Relaxed structures from a DFT study of an O vacancy near the interface of amorphous Al2O3 on amorphous SiO2

They can include metastable forms and reference structures, such as a clean host or a free molecule. Learned potentials proposed many of the starting structures, and made any amorphous part.

A reaction's end (Al52HO147Si35, charge +1), relaxed in r2SCAN:
235
Lattice="11 0 0 0 11 0 0 0 24.3453" pbc="T T T"
Al 2.382 8.419 0.017
Al 5.354 1.013 0.113
Al 2.483 2.902 0.123
O 2.877 6.338 0.187
Si 7.124 7.417 0.236
O 4.184 8.716 0.344
O 1.023 1.957 0.368
Si 8.908 5.167 0.438
O 4.052 2.146 0.498
Al 6.004 4.806 0.573
O 2.365 10.308 0.587
Al 0.856 0.221 0.75
Al 10.508 2.824 0.866
O 9.446 1.543 1.213
O 7.655 4.361 1.161
O 6.062 6.543 1.165
Al 9.86 7.766 1.199
O 8.098 8.319 1.226
Al 3.83 10.034 1.58
O 5.149 0.198 1.725
O 9.55 6.056 1.682
O 1.856 8.004 1.667
O 2.612 3.683 1.763
Al 2.375 6.327 1.912
O 5.427 4.085 2.055
Al 4.155 2.937 2.164
O 10.902 3.571 2.425
O 0.618 10.874 2.51
Al 8.499 1.288 2.593
O 10.525 8.525 2.579
Al 7.431 9.1 2.8
Al 1.268 9.199 2.845
O 7.504 10.845 2.804
Al 5.424 6.786 2.889
Al 7.115 4.119 3.002
Al 10.3 5.163 3.049
O 1.202 5.561 2.985
O 5.83 8.462 2.958
O 7.071 2.279 3.124
Al 1.51 3.702 3.19
O 3.679 6.458 3.16
O 3.068 9.879 3.157
Al 5.918 0.861 3.257
O 4.374 1.969 3.622
O 8.73 4.421 3.718
Al 0.292 0.86 3.923
O 6.31 5.596 3.908
O 9.595 1.401 4.001
O 1.566 2.043 3.99
O 8.414 8.384 4.063
Al 10.214 7.992 4.294
O 2.778 4.067 4.414
O 10.209 6.258 4.441
O 0.986 8.565 4.487
Al 2.999 5.763 4.729
Al 3.846 10.296 4.666
O 5.534 10.815 4.67
Al 3.131 2.344 4.99
Al 9.377 2.422 5.432
Al 9.123 5.161 5.414
O 10.71 3.57 5.482
O 0.223 10.891 5.46
O 2.976 0.537 5.599
O 3.552 8.816 5.609
Al 6.172 5.913 5.724
Al 7.798 8.18 5.72
O 4.35 5.709 5.819
O 7.939 6.383 5.939
Al 1.876 8.355 5.943
O 8.282 3.639 6.081
O 1.951 6.604 6.102
O 6.048 7.715 6.108
O 7.955 9.992 6.098
O 9.905 8.411 6.163
Al 6.479 10.991 6.209
Al 9.663 10.448 6.427
Al 1.572 0.168 6.584
O 6.503 1.627 6.588
O 9.491 1.249 6.742
O 3.468 2.971 6.699
Al 4.707 8.508 6.885
O 6.051 4.58 7.021
O 10.07 5.547 7.019
Al 7.03 3.125 7.152
Al 10.874 4.008 7.154
Al 4.301 4.546 7.257
O 1.697 9.53 7.348
O 5.607 9.954 7.271
Al 10.073 7.212 7.491
O 1.21 1.468 7.701
O 1.488 4.276 7.705
Al 1.887 5.973 7.81
Al 2.449 2.817 8.244
O 10.044 10.426 8.181
O 3.554 5.88 8.341
Al 10.452 1.302 8.357
O 10.035 3.108 8.437
O 0.598 7.083 8.434
O 4.01 8.703 8.548
O 8.86 7.875 8.625
O 7.275 3.187 8.95
O 4.194 3.625 8.995
Al 2.445 9.391 9.008
Al 5.734 9.542 9.004
Al 7.733 6.625 9.302
Al 8.929 9.563 9.251
O 7.342 10.289 9.342
Al 8.841 4.093 9.368
O 6.321 7.819 9.631
O 5.088 0.07 9.712
Al 5.774 3.624 9.828
O 1.883 2.724 9.939
O 2.462 10.868 9.958
Al 3.673 5.302 10.137
O 10.842 0.972 10.172
O 1.731 5.452 10.181
Al 0.709 6.899 10.232
O 1.868 8.264 10.334
O 5.587 5.269 10.449
Al 6.694 0.604 10.495
Al 1.586 1.22 10.816
O 9.546 9.788 10.841
O 8.314 1.167 10.92
O 9.79 4.137 10.893
O 5.93 2.42 11.123
O 3.944 6.877 11.098
Al 4.049 10.828 11.115
Si 9.668 0.341 11.197
Al 5.746 7.019 11.17
O 10.3 7.189 11.154
Al 1.48 3.937 11.279
O 7.768 6.506 11.262
H 7.561 5.567 11.548
Si 2.897 8.005 11.637
O 3.294 4.142 11.68
O 3.703 9.319 11.893
O 5.824 10.937 11.944
O 3.102 0.977 12.072
O 0.932 2.327 12.2
O 7.623 4.05 12.238
Si 9.149 7.029 12.233
Si 9.261 4.229 12.418
Si 6.445 2.997 12.596
O 0.874 4.918 12.622
O 10.21 0.534 12.71
O 6.041 7.81 12.711
O 1.949 7.36 12.752
O 9.328 5.695 13.105
O 8.595 8.224 13.126
Si 10.796 1.918 13.326
O 5.321 3.918 13.307
Si 3.705 4.034 13.274
O 9.705 3.086 13.414
Si 6.132 0.28 13.497
O 6.892 1.734 13.502
Si 1.62 5.967 13.571
Si 3.269 1.107 13.71
Si 7.083 8.433 13.771
O 3.138 2.695 14.003
O 3.066 5.321 14.026
O 6.952 10.041 14.082
O 4.696 0.525 14.19
O 2.174 0.201 14.459
O 0.658 6.414 14.759
O 0.17 1.687 14.863
O 7.008 7.728 15.216
Si 1.1 0.6 15.613
O 0.29 10.332 16.142
Si 10.977 6.512 16.209
O 9.802 5.416 16.426
O 10.33 7.981 16.433
O 1.859 1.301 16.825
Si 6.86 7.839 16.827
O 5.394 7.286 17.222
O 1.151 6.271 17.275
Si 10.691 9.324 17.258
O 7.096 9.414 17.267
O 7.801 6.721 17.515
O 8.152 1.185 17.584
O 1.715 3.731 17.675
Si 8.836 5.508 17.739
O 8.183 4.009 17.941
O 3.199 8.315 17.909
O 9.447 9.983 18.023
Si 1.877 2.207 18.143
Si 7.962 10.586 18.054
Si 1.869 5.227 18.257
O 3.426 5.68 18.273
Si 4.218 7.107 18.285
O 0.706 8.963 18.445
Si 8.004 2.514 18.579
O 3.304 1.996 18.88
O 9.747 6.057 18.97
Si 2.203 8.979 18.988
O 0.748 1.686 19.21
O 6.516 2.273 19.213
O 2.624 10.495 19.25
O 7.281 10.754 19.528
O 1.115 5.226 19.7
O 9.051 2.425 19.84
O 4.728 7.268 19.834
Si 3.33 0.762 19.934
Si 6.334 0.938 20.138
O 4.835 0.379 20.235
Si 10.67 5.731 20.265
O 2.336 8.092 20.337
Si 0.794 1.371 20.82
Si 3.671 7.513 21.048
O 9.729 4.697 21.066
O 2.379 1.187 21.203
Si 9.587 3.126 21.216
O 10.957 0.091 21.32
O 10.986 6.841 21.36
O 6.644 1.335 21.644
O 0.082 2.601 21.579
O 3.38 6.189 21.912
O 4.292 8.631 22.039
O 9.886 8.954 22.153
O 8.58 2.831 22.443
Si 0.003 7.858 22.597
Si 10.083 10.493 22.565
O 8.659 0.219 22.763
Si 7.714 1.519 22.819
O 1.507 8.371 22.902
O 2.483 4.067 23.238
Si 3.43 5.358 23.292
Si 5.053 9.154 23.33
O 5.129 10.726 23.36
O 6.463 8.364 23.495
O 4.959 4.898 23.595
O 8.012 6.232 23.889
O 10.508 7.312 24.042
O 10.8 10.477 24
O 6.872 1.764 24.176
O 10.012 4.187 24.24

A reaction's end (Al52HO147Si35, charge +1), relaxed in r2SCAN:
235
Lattice="11 0 0 0 11 0 0 0 24.3453" pbc="T T T"
Al 2.383 8.437 0.008
Al 5.358 1.022 0.104
Al 2.485 2.912 0.114
O 2.881 6.347 0.18
Si 7.131 7.429 0.23
O 4.185 8.729 0.328
O 1.024 1.969 0.365
Si 8.914 5.179 0.438
O 4.053 2.153 0.489
Al 6.008 4.814 0.569
O 2.366 10.322 0.582
Al 0.855 0.234 0.747
Al 10.511 2.836 0.867
O 9.451 1.555 1.219
O 7.662 4.372 1.162
O 6.068 6.552 1.155
Al 9.868 7.772 1.194
O 8.109 8.329 1.218
Al 3.836 10.045 1.571
O 5.155 0.208 1.718
O 9.549 6.066 1.688
O 1.862 8.019 1.659
O 2.616 3.694 1.753
Al 2.379 6.343 1.903
O 5.431 4.091 2.049
Al 4.158 2.944 2.156
O 10.903 3.586 2.427
O 0.617 10.891 2.508
Al 8.502 1.302 2.598
O 10.533 8.535 2.572
Al 7.441 9.111 2.792
Al 1.273 9.216 2.836
O 7.511 10.856 2.805
Al 5.429 6.802 2.877
O 5.837 8.477 2.932
Al 7.119 4.129 2.999
O 1.207 5.578 2.981
O 7.072 2.29 3.124
Al 10.3 5.175 3.054
O 3.685 6.474 3.148
O 3.068 9.897 3.146
Al 1.517 3.72 3.18
Al 5.92 0.868 3.253
O 4.373 1.976 3.615
O 8.733 4.424 3.736
Al 0.293 0.879 3.921
O 6.314 5.609 3.894
O 9.596 1.421 4.009
O 1.566 2.064 3.985
O 8.423 8.392 4.057
Al 10.224 8.007 4.29
O 2.787 4.086 4.402
O 10.214 6.27 4.445
O 0.992 8.587 4.479
Al 3.001 5.784 4.716
Al 3.838 10.317 4.658
O 5.53 10.812 4.658
Al 3.13 2.361 4.982
Al 9.383 2.441 5.441
Al 9.132 5.177 5.428
O 10.717 3.584 5.504
O 0.222 10.919 5.463
O 2.971 0.557 5.598
O 3.547 8.837 5.598
Al 6.172 5.93 5.705
Al 7.807 8.188 5.712
O 4.346 5.74 5.814
O 7.941 6.393 5.944
Al 1.875 8.381 5.94
O 6.049 7.736 6.05
O 8.299 3.655 6.12
O 1.951 6.626 6.095
O 7.969 10.002 6.09
O 9.93 8.427 6.158
Al 6.479 10.978 6.193
Al 9.669 10.47 6.433
O 6.498 1.621 6.535
Al 1.569 0.198 6.59
O 3.461 2.991 6.686
O 9.492 1.276 6.76
Al 4.713 8.51 6.859
O 6.045 4.579 6.977
O 10.091 5.57 7.028
Al 6.995 3.116 7.118
Al 10.882 4.023 7.177
Al 4.305 4.556 7.245
O 1.685 9.555 7.344
O 5.627 9.944 7.273
Al 10.114 7.239 7.491
O 1.205 1.498 7.712
O 1.494 4.295 7.729
Al 1.914 5.99 7.795
O 10.042 10.451 8.188
Al 2.471 2.838 8.255
O 3.575 5.881 8.337
Al 10.445 1.327 8.373
O 0.641 7.103 8.447
O 10.02 3.154 8.484
O 3.987 8.697 8.502
O 8.895 7.893 8.607
O 7.23 3.168 8.924
O 4.19 3.604 8.977
Al 2.452 9.398 8.997
Al 5.733 9.487 9
Al 8.72 4.174 9.229
Al 7.754 6.683 9.319
Al 8.948 9.561 9.257
O 7.345 10.234 9.375
O 6.261 7.77 9.531
O 5.087 0.009 9.727
Al 5.747 3.573 9.852
O 1.905 2.726 9.954
O 2.462 10.866 9.961
Al 3.729 5.344 10.139
O 10.841 0.991 10.182
O 1.782 5.457 10.211
Al 0.794 6.931 10.245
O 5.596 5.221 10.437
O 1.935 8.274 10.354
Al 6.688 0.538 10.518
Al 1.593 1.217 10.818
O 9.611 9.766 10.839
O 8.311 1.124 10.916
O 9.712 4.304 10.927
H 10.12 5.206 10.88
O 5.879 2.343 11.131
O 7.81 6.718 11.12
O 4.036 6.89 11.112
Al 4.048 10.805 11.134
Si 9.68 0.326 11.203
Al 5.903 6.939 11.19
O 10.342 6.991 11.153
Al 1.587 3.924 11.313
O 3.349 4.133 11.718
Si 2.971 7.988 11.662
O 3.696 9.333 11.971
O 5.822 10.877 11.965
O 3.096 0.972 12.073
Si 9.046 7.051 12.145
O 0.936 2.337 12.197
O 7.564 3.911 12.21
Si 9.084 4.269 12.524
Si 6.392 2.903 12.615
O 0.879 4.903 12.61
O 10.207 0.556 12.716
O 1.986 7.319 12.734
O 6.069 7.75 12.756
O 9.198 5.742 13.111
O 8.63 8.256 13.118
Si 10.796 1.944 13.32
Si 3.71 4.004 13.324
O 9.707 3.119 13.391
O 5.316 3.841 13.374
Si 6.1 0.208 13.526
O 6.863 1.657 13.529
Si 1.621 5.949 13.57
Si 3.241 1.076 13.716
Si 7.121 8.393 13.792
O 3.11 2.663 14.024
O 3.05 5.287 14.063
O 6.924 9.989 14.134
O 4.656 0.471 14.199
O 2.12 0.185 14.445
O 0.643 6.407 14.741
O 0.157 1.724 14.862
O 7.089 7.686 15.241
Si 1.066 0.612 15.609
O 0.231 10.365 16.144
Si 10.974 6.512 16.198
O 9.793 5.421 16.418
O 10.336 7.983 16.429
O 1.852 1.295 16.814
Si 6.882 7.82 16.84
O 5.405 7.27 17.203
O 1.151 6.26 17.259
Si 10.683 9.325 17.26
O 7.098 9.399 17.284
O 8.169 1.166 17.596
O 7.804 6.709 17.568
O 1.701 3.722 17.672
Si 8.848 5.498 17.748
O 8.204 3.993 17.938
O 3.208 8.298 17.888
Si 1.871 2.198 18.136
O 9.444 9.952 18.059
Si 7.964 10.569 18.072
Si 1.875 5.221 18.244
O 3.434 5.665 18.247
Si 4.228 7.091 18.265
O 0.726 8.972 18.423
Si 8.019 2.502 18.582
O 3.299 1.996 18.873
O 9.775 6.035 18.969
Si 2.221 8.976 18.966
O 0.745 1.667 19.201
O 6.527 2.27 19.207
O 2.656 10.489 19.218
O 7.28 10.75 19.543
O 1.143 5.231 19.699
O 9.059 2.42 19.849
O 4.733 7.254 19.816
Si 3.336 0.757 19.922
Si 6.34 0.943 20.142
O 4.84 0.392 20.242
Si 10.695 5.724 20.267
O 2.349 8.099 20.323
Si 0.794 1.351 20.812
Si 3.683 7.516 21.033
O 9.759 4.69 21.074
O 2.377 1.16 21.191
Si 9.604 3.12 21.222
O 10.947 0.077 21.314
O -0.001 6.844 21.356
O 6.651 1.355 21.644
O 0.097 2.586 21.577
O 3.388 6.199 21.906
O 4.311 8.637 22.018
O 9.879 8.945 22.167
O 8.602 2.828 22.453
Si 0.01 7.857 22.596
Si 10.078 10.487 22.566
O 8.653 0.213 22.765
Si 7.722 1.524 22.822
O 1.51 8.386 22.893
O 2.488 4.076 23.229
Si 3.435 5.367 23.286
Si 5.059 9.163 23.316
O 5.134 10.736 23.349
O 6.469 8.375 23.49
O 4.964 4.905 23.591
O 8.022 6.242 23.886
O 10.529 7.304 24.045
O 10.8 10.484 24
O 6.878 1.772 24.177
O 10.019 4.2 24.242

A reaction's end (Al52HO147Si35, charge +1), relaxed in r2SCAN:
235
Lattice="11 0 0 0 11 0 0 0 24.3453" pbc="T T T"
Al 2.405 8.409 0.02
Al 5.37 1.016 0.109
Al 2.498 2.907 0.121
O 2.901 6.349 0.203
Si 7.133 7.428 0.245
O 4.203 8.723 0.346
O 1.037 1.961 0.359
Si 8.917 5.176 0.436
O 4.072 2.154 0.492
Al 6.018 4.822 0.58
O 2.38 10.313 0.574
Al 0.87 0.222 0.731
Al 10.52 2.828 0.854
O 9.457 1.544 1.195
O 7.668 4.364 1.162
O 6.077 6.555 1.185
Al 9.871 7.775 1.202
O 8.11 8.33 1.232
Al 3.838 10.049 1.57
O 5.162 0.206 1.727
O 9.548 6.067 1.684
O 1.889 8.016 1.679
O 2.631 3.682 1.763
Al 2.4 6.34 1.932
O 5.443 4.095 2.061
Al 4.174 2.942 2.157
O 10.909 3.565 2.419
O 0.636 10.878 2.495
Al 8.509 1.291 2.573
O 10.545 8.535 2.579
Al 7.447 9.104 2.808
Al 1.29 9.207 2.848
O 7.516 10.849 2.806
O 1.192 5.563 2.942
Al 5.446 6.788 2.919
Al 7.134 4.124 3.001
Al 10.319 5.171 3.033
O 5.849 8.465 2.985
O 7.088 2.283 3.132
Al 1.519 3.718 3.178
O 3.697 6.459 3.202
O 3.086 9.901 3.152
Al 5.933 0.866 3.257
O 4.389 1.983 3.621
O 8.754 4.422 3.715
Al 0.309 0.867 3.901
O 6.334 5.586 3.929
O 9.614 1.41 3.975
O 1.573 2.058 3.985
O 8.434 8.39 4.07
Al 10.236 8.002 4.293
O 2.772 4.087 4.417
O 10.23 6.267 4.431
O 1.012 8.559 4.487
Al 3.864 10.307 4.664
O 5.55 10.854 4.696
Al 3.057 5.758 4.787
Al 3.136 2.354 4.978
Al 9.405 2.45 5.385
Al 9.16 5.171 5.405
O 0.228 10.905 5.441
O 10.718 3.614 5.456
O 2.982 0.542 5.586
O 3.561 8.816 5.583
Al 7.816 8.179 5.724
Al 6.219 5.893 5.755
O 4.413 5.65 5.865
O 8.28 3.636 6.046
O 7.973 6.381 5.955
Al 1.892 8.356 5.952
O 6.062 7.698 6.074
O 7.964 9.996 6.107
O 2.022 6.612 6.158
O 9.937 8.428 6.154
Al 6.478 10.973 6.251
Al 9.673 10.466 6.413
Al 1.578 0.18 6.566
O 9.51 1.288 6.71
O 3.487 2.964 6.673
O 6.531 1.576 6.772
Al 4.705 8.469 6.853
O 10.112 5.567 7.016
Al 10.934 4.035 7.124
O 6.121 4.565 7.12
Al 7.083 3.109 7.154
Al 4.354 4.493 7.303
O 1.68 9.549 7.334
O 5.596 9.909 7.271
Al 10.114 7.237 7.491
O 1.222 1.491 7.677
O 1.534 4.282 7.703
Al 1.938 5.975 7.894
Al 2.495 2.812 8.245
O 10.024 10.475 8.172
Al 10.468 1.351 8.315
O 10.042 3.174 8.407
O 3.612 5.809 8.397
O 0.628 7.114 8.453
O 3.945 8.656 8.486
O 8.875 7.92 8.575
O 4.25 3.482 8.944
O 7.374 3.155 9.049
Al 2.42 9.387 9
Al 5.678 9.427 8.993
Al 8.918 9.583 9.234
Al 9.009 4.345 9.349
Al 7.765 6.714 9.333
O 7.282 10.174 9.363
O 6.221 7.729 9.507
H 7.774 2.35 9.554
O 5.029 10.954 9.722
O 1.885 2.753 9.932
Al 5.717 3.592 9.901
O 2.416 10.868 9.96
O 10.828 1.059 10.125
Al 3.693 5.383 10.214
O 1.748 5.497 10.169
Al 0.721 6.949 10.274
O 1.922 8.27 10.36
Al 6.613 0.46 10.488
O 5.567 5.224 10.464
O 8.236 1.254 10.561
Al 1.578 1.255 10.81
O 9.491 9.912 10.825
O 9.841 4.2 10.901
Si 9.599 0.478 11.08
O 5.894 2.339 11.122
O 7.791 6.778 11.117
O 4.023 6.921 11.144
Al 3.993 10.809 11.132
Al 5.899 6.952 11.208
O 10.322 7.287 11.163
Al 1.465 3.966 11.271
O 3.296 4.163 11.672
Si 2.942 8.014 11.682
O 3.088 1.018 12.047
O 3.659 9.361 11.996
O 5.822 10.872 11.965
Si 9.049 7.125 12.132
O 0.896 2.336 12.189
O 7.625 3.926 12.174
Si 9.188 4.336 12.395
O 9.928 0.769 12.621
Si 6.448 2.938 12.595
O 0.898 4.954 12.611
O 1.974 7.365 12.774
O 6.035 7.773 12.766
O 9.228 5.802 13.039
O 8.585 8.305 13.125
Si 10.709 2.025 13.299
O 5.314 3.848 13.305
Si 3.705 4.033 13.273
Si 6.098 0.241 13.523
O 6.904 1.668 13.487
O 9.762 3.295 13.455
Si 1.637 5.976 13.585
Si 3.227 1.128 13.693
Si 7.089 8.415 13.804
O 3.084 2.712 13.991
O 3.089 5.326 14.03
O 4.656 0.555 14.172
O 6.873 10.01 14.163
O 2.123 0.214 14.414
O 0.072 1.641 14.807
O 0.679 6.397 14.784
O 7.061 7.699 15.249
Si 1.042 0.6 15.568
O 0.269 10.324 16.128
Si 10.982 6.506 16.222
O 9.806 5.411 16.442
O 10.328 7.972 16.443
O 1.803 1.328 16.764
Si 6.876 7.822 16.85
O 5.405 7.263 17.226
O 1.147 6.275 17.303
Si 10.687 9.319 17.257
O 7.094 9.399 17.3
O 8.154 1.175 17.595
O 7.809 6.714 17.567
O 1.696 3.731 17.667
Si 8.849 5.501 17.759
O 3.199 8.281 17.897
O 8.196 4.001 17.951
O 9.45 9.976 18.035
Si 1.856 2.199 18.104
Si 7.963 10.577 18.07
Si 1.87 5.218 18.265
O 3.432 5.656 18.277
Si 4.225 7.083 18.282
O 0.714 8.969 18.437
Si 8.014 2.507 18.585
O 3.292 1.977 18.822
O 9.767 6.039 18.989
Si 2.213 8.967 18.97
O 0.74 1.663 19.178
O 6.526 2.279 19.22
O 2.657 10.48 19.206
O 7.289 10.758 19.548
O 1.132 5.204 19.718
O 9.059 2.415 19.849
O 4.729 7.258 19.833
Si 3.336 0.758 19.891
Si 6.341 0.946 20.146
O 4.838 0.4 20.229
Si 10.688 5.712 20.282
O 2.343 8.102 20.336
Si 0.797 1.358 20.789
Si 3.678 7.519 21.046
O 9.737 4.686 21.087
O 2.381 1.171 21.161
Si 9.606 3.113 21.22
O 10.947 0.09 21.301
O 0.013 6.818 21.379
O 0.11 2.598 21.555
O 6.647 1.35 21.654
O 3.386 6.202 21.922
O 4.308 8.635 22.035
O 9.908 8.94 22.144
O 8.623 2.797 22.461
Si 10.087 10.482 22.549
Si 0.024 7.85 22.602
O 8.649 0.181 22.753
Si 7.73 1.5 22.823
O 1.525 8.365 22.91
O 2.497 4.08 23.246
Si 3.444 5.37 23.3
Si 5.065 9.159 23.327
O 5.137 10.731 23.359
O 6.475 8.37 23.5
O 4.975 4.912 23.602
O 8.014 6.239 23.894
O 10.811 10.485 23.983
O 10.522 7.316 24.05
O 6.897 1.749 24.188
O 10.025 4.2 24.24

A reaction's end (Al52HO147Si35, charge +1), relaxed in r2SCAN:
235
Lattice="11 0 0 0 11 0 0 0 24.3453" pbc="T T T"
Al 2.408 8.425 0.007
Al 5.381 1.015 0.108
Al 2.509 2.904 0.106
O 2.9 6.346 0.179
Si 7.151 7.423 0.24
O 4.209 8.723 0.337
O 1.047 1.965 0.365
O 4.074 2.143 0.49
Si 8.936 5.173 0.451
Al 6.033 4.813 0.574
O 2.39 10.319 0.57
Al 0.878 0.227 0.738
Al 10.536 2.832 0.872
O 9.475 1.549 1.216
O 7.684 4.366 1.172
O 6.086 6.551 1.168
Al 9.886 7.766 1.204
O 8.126 8.323 1.23
Al 3.847 10.047 1.566
O 5.178 0.196 1.72
O 2.635 3.688 1.744
O 9.571 6.061 1.702
O 1.876 8.014 1.655
Al 2.397 6.34 1.905
O 5.454 4.081 2.046
Al 4.176 2.943 2.155
O 10.925 3.578 2.437
O 0.65 10.877 2.499
Al 8.526 1.297 2.595
O 10.55 8.522 2.585
Al 7.468 9.103 2.805
Al 1.293 9.198 2.845
O 7.537 10.849 2.803
Al 5.444 6.786 2.892
Al 7.138 4.121 3.011
O 1.226 5.571 2.982
O 5.874 8.455 2.991
O 7.095 2.281 3.13
Al 10.316 5.163 3.071
O 3.099 9.878 3.148
Al 5.943 0.864 3.248
Al 1.544 3.718 3.171
O 3.697 6.474 3.153
O 4.395 1.97 3.61
O 8.754 4.412 3.743
Al 0.319 0.863 3.91
O 6.309 5.581 3.905
O 9.631 1.42 3.997
O 1.571 2.069 4.004
O 8.456 8.393 4.069
Al 10.249 7.971 4.3
O 2.829 4.078 4.378
O 10.252 6.236 4.484
O 1.021 8.537 4.475
Al 3.009 5.774 4.723
Al 3.89 10.281 4.657
O 5.574 10.824 4.667
Al 3.148 2.357 4.977
Al 9.409 2.412 5.449
O 0.276 10.865 5.425
Al 9.156 5.136 5.456
O 3.03 0.543 5.572
O 10.69 3.607 5.603
O 3.559 8.804 5.601
Al 6.182 5.9 5.724
Al 7.794 8.159 5.706
O 4.351 5.751 5.826
O 7.948 6.372 5.872
Al 1.883 8.334 5.947
O 8.3 3.608 6.116
O 1.938 6.582 6.11
O 7.974 9.962 6.121
O 6.067 7.701 6.157
O 9.956 8.409 6.166
Al 6.509 10.985 6.215
Al 9.707 10.384 6.396
Al 1.633 0.151 6.539
O 9.559 1.183 6.701
O 6.553 1.599 6.669
O 3.42 3.013 6.685
Al 4.701 8.495 6.892
O 6.023 4.528 6.963
Al 7.039 3.131 7.179
Al 4.289 4.558 7.249
O 9.973 5.55 7.155
O 5.577 9.969 7.245
Al 10.75 4.001 7.312
O 1.684 9.529 7.33
Al 10.054 7.24 7.531
O 1.281 1.416 7.699
O 1.399 4.263 7.782
Al 1.849 5.955 7.821
O 10.078 10.391 8.182
Al 10.559 1.178 8.286
Al 2.448 2.837 8.252
O 3.526 5.878 8.339
O 0.596 7.114 8.444
O 10.013 2.896 8.524
H 7.586 5.648 8.495
O 3.959 8.754 8.519
O 8.815 7.993 8.592
O 7.24 3.204 8.995
O 4.186 3.612 8.974
Al 2.402 9.397 9.007
Al 5.649 9.647 8.986
Al 8.854 9.66 9.222
Al 7.551 6.963 9.306
O 7.288 10.447 9.274
O 5.015 0.171 9.694
O 6.161 8.02 9.675
Al 8.829 3.062 9.819
Al 5.73 3.676 9.851
O 1.869 2.741 9.951
O 2.438 10.867 9.976
O 10.896 0.929 10.175
Al 3.664 5.379 10.159
O 1.736 5.486 10.191
Al 0.713 6.934 10.249
Al 6.618 0.714 10.43
O 5.535 5.301 10.442
O 1.887 8.282 10.359
O 8.408 1.438 10.619
Al 1.612 1.246 10.839
O 9.724 4.068 10.924
O 9.332 9.93 10.86
O 5.911 2.424 11.125
O 7.758 6.729 11.05
O 3.97 6.914 11.144
O 10.291 7.283 11.1
Al 4.016 10.843 11.107
Si 9.663 0.443 11.16
Al 5.828 6.993 11.244
Al 1.482 3.969 11.285
O 3.284 4.154 11.698
Si 2.92 8.034 11.67
O 3.701 9.365 11.939
O 5.889 10.934 11.889
O 3.092 1.018 12.057
Si 9.016 7.106 12.059
O 0.892 2.346 12.21
O 7.59 3.968 12.254
Si 9.167 4.324 12.44
Si 6.407 2.982 12.636
O 0.858 4.972 12.596
O 9.988 0.731 12.697
O 1.958 7.401 12.783
O 6.018 7.74 12.816
O 9.239 5.812 13.001
O 8.568 8.284 13.063
Si 10.734 2.036 13.348
Si 3.667 4.042 13.297
O 5.279 3.878 13.353
Si 6.118 0.244 13.47
O 6.89 1.692 13.485
O 9.743 3.277 13.498
Si 1.595 6.002 13.572
Si 3.236 1.12 13.703
Si 7.104 8.41 13.797
O 3.085 2.699 14.017
O 3.028 5.327 14.045
O 4.671 0.523 14.127
O 6.892 10.015 14.111
O 2.137 0.207 14.434
O 0.626 6.426 14.761
O 0.119 1.678 14.855
O 7.117 7.731 15.259
Si 1.071 0.608 15.6
O 0.277 10.341 16.148
Si 10.961 6.524 16.215
O 9.781 5.434 16.439
O 10.32 7.992 16.459
O 1.847 1.318 16.796
Si 6.888 7.848 16.854
O 5.404 7.299 17.198
O 1.144 6.272 17.271
Si 10.691 9.335 17.276
O 7.103 9.424 17.307
O 8.159 1.194 17.605
O 7.798 6.733 17.592
O 1.711 3.735 17.669
Si 8.839 5.519 17.768
O 3.201 8.306 17.892
O 8.19 4.018 17.962
Si 1.876 2.209 18.127
O 9.458 9.998 18.054
Si 7.971 10.598 18.084
Si 1.878 5.232 18.246
O 3.437 5.679 18.245
Si 4.231 7.106 18.262
O 0.719 8.976 18.452
Si 8.013 2.525 18.596
O 3.307 1.996 18.858
O 9.773 6.051 18.988
Si 2.221 8.982 18.978
O 0.752 1.678 19.194
O 6.525 2.29 19.229
O 2.66 10.496 19.22
O 7.297 10.775 19.56
O 1.146 5.232 19.702
O 4.742 7.265 19.812
Si 3.343 0.766 19.916
O 9.061 2.433 19.857
O 4.846 0.402 20.246
Si 6.344 0.959 20.159
Si 10.702 5.729 20.276
O 2.362 8.107 20.334
Si 0.801 1.359 20.804
Si 3.699 7.518 21.035
O 9.767 4.697 21.087
O 2.385 1.176 21.184
Si 9.611 3.127 21.23
O 10.959 0.081 21.301
O 0.018 6.844 21.366
O 0.104 2.59 21.577
O 6.65 1.368 21.663
O 3.408 6.197 21.905
O 4.33 8.63 22.029
O 9.897 8.947 22.163
O 8.613 2.833 22.463
Si 0.025 7.86 22.603
Si 10.093 10.491 22.555
O 8.667 0.215 22.752
Si 7.736 1.525 22.829
O 1.525 8.384 22.899
O 2.517 4.072 23.225
Si 3.46 5.366 23.285
Si 5.082 9.156 23.323
O 5.158 10.728 23.354
O 6.491 8.367 23.497
O 4.989 4.911 23.594
O 8.04 6.235 23.899
O 10.818 10.493 23.988
O 10.538 7.309 24.05
O 6.903 1.764 24.194
O 10.044 4.199 24.251
